Relaxed structures from a DFT study of gaseous Cu(hfac)(vtms); name: (hexafluoroacetylacetonato)(vinyltrimethylsilane)copper

They can include metastable forms and fragments. An ion may have rearranged or come apart. Learned potentials proposed many of the starting structures.

The neutral form of Cu(hfac)(vtms) (10 C, 1 Cu, 6 F, 13 H, 2 O and 1 Si atoms, singlet), relaxed in ωB97X-D3(BJ):
33
pbc="F F F"
Cu -0.251 -0.26 1.134
F -3.793 2.014 3.138
C -3.714 2.11 1.8
F -4.057 3.363 1.458
F -4.622 1.276 1.269
C -2.291 1.721 1.327
O -1.989 0.538 1.608
C -1.521 2.692 0.663
C -0.214 2.442 0.224
C 0.555 3.579 -0.49
F 1.621 3.942 0.243
F 0.999 3.154 -1.684
F -0.194 4.675 -0.697
O 0.464 1.39 0.332
H -1.953 3.674 0.489
C -0.158 -2.226 1.611
C 1.025 -1.819 1.018
Si 1.381 -1.93 -0.83
C 2.704 -0.684 -1.242
C 1.959 -3.669 -1.212
C -0.199 -1.563 -1.766
H -0.971 -2.665 1.019
H -0.254 -2.34 2.697
H 1.862 -1.581 1.69
H 2.368 0.335 -0.999
H 2.953 -0.72 -2.315
H 3.629 -0.887 -0.677
H 1.182 -4.409 -0.963
H 2.864 -3.922 -0.636
H 2.199 -3.774 -2.282
H -0.522 -0.52 -1.618
H -0.037 -1.708 -2.846
H -1.025 -2.227 -1.465

The cation of Cu(hfac)(vtms) (10 C, 1 Cu, 6 F, 13 H, 2 O and 1 Si atoms, charge +1, doublet), relaxed in ωB97X-D3(BJ):
33
pbc="F F F"
Cu 0.14 0.339 0.343
F 4.523 1.431 0.087
C 3.945 1.237 -1.101
F 4.249 0.011 -1.538
F 4.417 2.135 -1.965
C 2.409 1.349 -0.943
O 1.94 0.512 -0.112
C 1.692 2.29 -1.684
C 0.305 2.385 -1.565
C -0.481 3.41 -2.42
F 0.334 4.168 -3.154
F -1.308 2.747 -3.235
F -1.201 4.198 -1.617
O -0.456 1.698 -0.814
H 2.219 2.951 -2.369
C -1.526 0.707 1.923
C -1.877 -0.204 0.973
Si -1.337 -2.034 1.066
C -1.944 -2.91 -0.447
C -1.911 -2.747 2.676
C 0.561 -1.943 1.046
H -1.888 1.743 1.907
H -0.91 0.425 2.79
H -2.544 0.15 0.175
H -3.044 -2.945 -0.465
H -1.605 -2.414 -1.37
H -1.578 -3.949 -0.469
H -1.499 -2.199 3.538
H -1.593 -3.798 2.761
H -3.009 -2.719 2.747
H 1.035 -1.891 0.051
H 0.894 -2.913 1.454
H 1.049 -1.22 1.732

The anion of Cu(hfac)(vtms) (10 C, 1 Cu, 6 F, 13 H, 2 O and 1 Si atoms, charge -1, doublet), relaxed in ωB97X-D3(BJ):
33
pbc="F F F"
Cu -0.214 -0.242 1.258
F -3.883 2.003 3.066
C -3.67 2.014 1.718
F -4.048 3.248 1.293
F -4.592 1.146 1.211
C -2.258 1.643 1.349
O -1.931 0.437 1.768
C -1.47 2.551 0.628
C -0.143 2.346 0.226
C 0.578 3.411 -0.552
F 1.686 3.882 0.093
F 1.045 2.953 -1.752
F -0.177 4.501 -0.837
O 0.616 1.288 0.445
H -1.929 3.5 0.355
C -0.156 -2.185 1.682
C 1.031 -1.78 1.066
Si 1.336 -1.821 -0.778
C 2.705 -0.624 -1.193
C 1.853 -3.567 -1.275
C -0.233 -1.384 -1.703
H -0.979 -2.623 1.104
H -0.218 -2.339 2.765
H 1.894 -1.58 1.717
H 2.392 0.385 -0.882
H 2.915 -0.617 -2.275
H 3.638 -0.885 -0.665
H 1.058 -4.294 -1.038
H 2.764 -3.877 -0.737
H 2.059 -3.627 -2.357
H -0.493 -0.328 -1.527
H -0.092 -1.53 -2.787
H -1.086 -2.004 -1.385
